Relaxed structures: P-6m2 InSe(0001) on F-43m CdS(111)B

4 cells of InSe(0001) on 4 of CdS(111)B, with [11-20] along [10-1]; the film is strained by +3.0% and +3.0% in the plane and −2.0% along its normal. The learned potential PET-MAD placed the film on the substrate, for up to three pairs of terminations. DFT then relaxed up to 6 Å on each side of the interface, with the rest of the substrate held and the rest of the film rigid, and the same atoms of each slab alone.

The interface (28 Cd, 32 In, 28 S and 32 Se atoms), relaxed in r2SCAN+rVV10:
120
Lattice="8.2902 0 0 4.1451 7.1795 0 0 0 67.2" pbc="T T F"
Cd 8.303 2.574 6.717
Cd 6.391 5.914 6.717
Cd 10.241 5.922 6.719
S 0.025 0.014 6.847
S 4.167 0.237 6.814
S 2.272 3.5 6.808
S 6.047 3.499 6.803
Cd 4.156 0.038 9.343
Cd 2.108 3.583 9.336
Cd 6.196 3.582 9.333
Cd 0.013 0.009 9.418
S 2.083 1.206 10.234
S 6.23 1.205 10.233
S 4.154 4.795 10.232
S 8.297 4.792 10.191
Cd 2.072 1.197 12.752
Cd 6.218 1.197 12.752
Cd 4.145 4.786 12.752
Cd 8.29 4.786 12.752
S 4.145 2.393 13.598
S 8.29 2.393 13.598
S 6.218 5.983 13.598
S 10.363 5.983 13.598
Cd 4.145 2.393 16.136
Cd 8.29 2.393 16.136
Cd 6.218 5.983 16.136
Cd 10.363 5.983 16.136
S 0 0 16.982
S 4.145 0 16.982
S 2.073 3.59 16.982
S 6.218 3.59 16.982
Cd 0 0 19.52
Cd 4.145 0 19.52
Cd 2.073 3.59 19.52
Cd 6.218 3.59 19.52
S 2.072 1.197 20.367
S 6.218 1.197 20.367
S 4.145 4.786 20.367
S 8.29 4.786 20.367
Cd 2.072 1.197 22.905
Cd 6.218 1.197 22.905
Cd 4.145 4.786 22.905
Cd 8.29 4.786 22.905
S 4.143 2.387 23.705
S 6.22 5.985 23.705
S 10.356 5.984 23.706
S 8.287 2.392 23.849
Cd 4.141 2.214 26.211
Cd 6.36 6.067 26.212
Cd 10.203 6.068 26.211
Cd 8.285 2.39 26.42
S 2.13 3.623 27.143
S 6.142 3.624 27.145
S 4.135 7.098 27.145
S 8.28 7.175 27.344
Cd 4.135 4.781 28.186
Se 2.046 1.2 30.338
Se 6.196 1.201 30.339
Se 8.265 4.788 30.338
Se 4.118 4.787 30.814
In 4.122 0.004 31.554
In 8.267 0.169 31.648
In 6.339 3.511 31.648
In 10.191 3.508 31.648
In 4.118 0.002 34.378
In 8.263 0.019 34.432
In 6.205 3.584 34.432
In 10.321 3.584 34.432
Se 2.044 1.198 35.614
Se 6.189 1.198 35.614
Se 4.117 4.788 35.614
Se 8.262 4.788 35.614
Se 4.118 0.003 38.695
Se 8.263 0.003 38.695
Se 6.19 3.592 38.695
Se 10.335 3.592 38.695
In 4.118 2.396 39.897
In 8.263 2.396 39.897
In 6.19 5.985 39.897
In 10.335 5.985 39.897
In 4.118 2.396 42.691
In 8.263 2.396 42.691
In 6.19 5.985 42.691
In 10.335 5.985 42.691
Se 4.117 0.002 43.896
Se 8.263 0.002 43.896
Se 6.19 3.592 43.896
Se 10.335 3.592 43.896
Se 2.045 1.199 46.975
Se 6.19 1.199 46.975
Se 4.118 4.789 46.975
Se 8.263 4.789 46.975
In 4.118 0.002 48.177
In 8.263 0.002 48.177
In 6.19 3.592 48.177
In 10.335 3.592 48.177
In 4.117 0.002 50.97
In 8.262 0.002 50.97
In 6.189 3.591 50.97
In 10.335 3.591 50.97
Se 2.044 1.198 52.174
Se 6.189 1.198 52.174
Se 4.117 4.788 52.174
Se 8.262 4.788 52.174
Se 4.118 0.003 55.255
Se 8.263 0.003 55.255
Se 6.19 3.592 55.255
Se 10.335 3.592 55.255
In 4.118 2.396 56.458
In 8.263 2.396 56.458
In 6.19 5.985 56.458
In 10.335 5.985 56.458
In 4.123 2.404 59.252
In 8.268 2.404 59.252
In 6.196 5.993 59.252
In 10.341 5.993 59.252
Se 4.123 0.011 60.458
Se 8.268 0.011 60.458
Se 6.195 3.6 60.458
Se 10.341 3.6 60.458

The strained slab of P-6m2 InSe(0001) alone (32 In and 32 Se atoms), relaxed in r2SCAN+rVV10:
64
Lattice="8.2902 0 0 4.1451 7.1795 0 0 0 43.2" pbc="T T F"
Se 2.045 1.204 6.576
Se 6.189 1.203 6.577
Se 4.115 4.794 6.575
Se 8.262 4.794 6.575
In 4.115 0.008 7.78
In 8.262 0.008 7.78
In 6.188 3.599 7.779
In 10.334 3.598 7.779
In 4.111 0 10.582
In 8.256 0 10.582
In 6.184 3.59 10.581
In 10.329 3.589 10.581
Se 2.038 1.197 11.781
Se 6.183 1.197 11.781
Se 4.111 4.786 11.781
Se 8.256 4.786 11.781
Se 4.112 0.001 14.861
Se 8.257 0.001 14.861
Se 6.184 3.591 14.861
Se 10.329 3.591 14.861
In 4.112 2.394 16.064
In 8.257 2.394 16.064
In 6.184 5.984 16.064
In 10.329 5.984 16.064
In 4.112 2.394 18.858
In 8.257 2.394 18.858
In 6.184 5.984 18.858
In 10.329 5.984 18.858
Se 4.111 0.001 20.062
Se 8.257 0.001 20.062
Se 6.184 3.591 20.062
Se 10.329 3.591 20.062
Se 2.039 1.198 23.142
Se 6.184 1.198 23.142
Se 4.112 4.787 23.142
Se 8.257 4.787 23.142
In 4.112 0.001 24.343
In 8.257 0.001 24.343
In 6.184 3.59 24.343
In 10.329 3.59 24.343
In 4.111 0 27.137
In 8.256 0 27.137
In 6.184 3.59 27.137
In 10.329 3.59 27.137
Se 2.038 1.197 28.341
Se 6.183 1.197 28.341
Se 4.111 4.786 28.341
Se 8.256 4.786 28.341
Se 4.112 0.001 31.422
Se 8.257 0.001 31.422
Se 6.184 3.591 31.422
Se 10.329 3.591 31.422
In 4.112 2.394 32.624
In 8.257 2.394 32.624
In 6.184 5.984 32.624
In 10.329 5.984 32.624
In 4.117 2.402 35.419
In 8.262 2.402 35.419
In 6.189 5.992 35.419
In 10.335 5.992 35.419
Se 4.117 0.009 36.625
Se 8.262 0.009 36.625
Se 6.189 3.599 36.625
Se 10.335 3.599 36.625

The interface (28 Cd, 32 In, 28 S and 32 Se atoms), relaxed in r2SCAN+rVV10:
120
Lattice="8.2902 0 0 4.1451 7.1795 0 0 0 69.12" pbc="T T F"
S 10.378 5.998 6.681
Cd 12.243 7.073 8.142
Cd 10.381 3.837 8.176
Cd 8.52 7.063 8.158
S 2.08 1.205 8.766
Cd 6.222 3.586 9.164
S 6.234 1.19 9.338
S 8.297 4.798 9.336
S 4.164 4.809 9.362
Cd 2.069 1.193 11.451
Cd 6.217 1.194 11.85
Cd 4.143 4.784 11.869
Cd 8.292 4.792 11.852
S 4.145 2.393 12.599
S 8.29 2.393 12.599
S 6.218 5.983 12.599
S 10.363 5.983 12.599
Cd 4.145 2.393 15.137
Cd 8.29 2.393 15.137
Cd 6.218 5.983 15.137
Cd 10.363 5.983 15.137
S 0 0 15.983
S 4.145 0 15.983
S 2.073 3.59 15.983
S 6.218 3.59 15.983
Cd 0 0 18.521
Cd 4.145 0 18.521
Cd 2.073 3.59 18.521
Cd 6.218 3.59 18.521
S 2.072 1.197 19.368
S 6.218 1.197 19.368
S 4.145 4.786 19.368
S 8.29 4.786 19.368
Cd 2.072 1.197 21.906
Cd 6.218 1.197 21.906
Cd 4.145 4.786 21.906
Cd 8.29 4.786 21.906
S 4.145 2.393 22.752
S 8.29 2.393 22.752
S 6.218 5.983 22.752
S 10.363 5.983 22.752
Cd 4.146 2.394 25.29
Cd 8.282 2.395 25.29
Cd 6.215 5.977 25.29
Cd 10.36 5.982 25.28
S 6.212 3.588 26.061
S 0.01 0.007 26.15
S 4.126 0.006 26.151
S 2.067 3.571 26.152
Cd 6.207 3.591 28.602
Cd 10.352 4.032 28.653
Cd 8.665 6.96 28.654
Cd 12.045 6.96 28.651
S 6.21 1.276 29.598
S 4.201 4.748 29.598
S 8.211 4.748 29.598
Se 0.019 0.016 32.39
Se 4.111 0.014 32.39
Se 2.063 3.56 32.391
Se 6.208 3.59 32.423
In 10.357 5.985 33.542
In 4.141 2.396 33.603
In 8.278 2.397 33.604
In 6.211 5.979 33.603
In 4.137 2.393 36.387
In 8.283 2.393 36.387
In 6.21 5.984 36.387
In 10.355 5.984 36.363
Se 4.136 0 37.576
Se 8.281 0 37.576
Se 6.209 3.59 37.576
Se 10.354 3.59 37.576
Se 4.138 2.394 40.656
Se 8.283 2.394 40.656
Se 6.21 5.984 40.656
Se 10.355 5.984 40.656
In 2.065 1.197 41.859
In 6.21 1.197 41.859
In 4.138 4.787 41.859
In 8.283 4.787 41.859
In 2.065 1.197 44.653
In 6.21 1.197 44.653
In 4.137 4.787 44.653
In 8.283 4.787 44.653
Se 4.137 2.394 45.857
Se 8.282 2.394 45.857
Se 6.21 5.983 45.857
Se 10.355 5.983 45.857
Se 4.138 0.001 48.937
Se 8.283 0.001 48.937
Se 6.21 3.59 48.937
Se 10.355 3.59 48.937
In 4.138 2.393 50.138
In 8.283 2.393 50.138
In 6.21 5.983 50.138
In 10.355 5.983 50.138
In 4.137 2.393 52.932
In 8.282 2.393 52.932
In 6.209 5.983 52.932
In 10.354 5.983 52.932
Se 4.136 0 54.136
Se 8.281 0 54.136
Se 6.209 3.59 54.136
Se 10.354 3.59 54.136
Se 4.138 2.394 57.217
Se 8.283 2.394 57.217
Se 6.21 5.984 57.217
Se 10.355 5.984 57.217
In 2.065 1.197 58.419
In 6.21 1.197 58.419
In 4.138 4.787 58.419
In 8.283 4.787 58.419
In 2.07 1.205 61.214
In 6.215 1.205 61.214
In 4.143 4.795 61.214
In 8.288 4.795 61.214
Se 4.143 2.402 62.42
Se 8.288 2.402 62.42
Se 6.215 5.992 62.42
Se 10.36 5.992 62.42
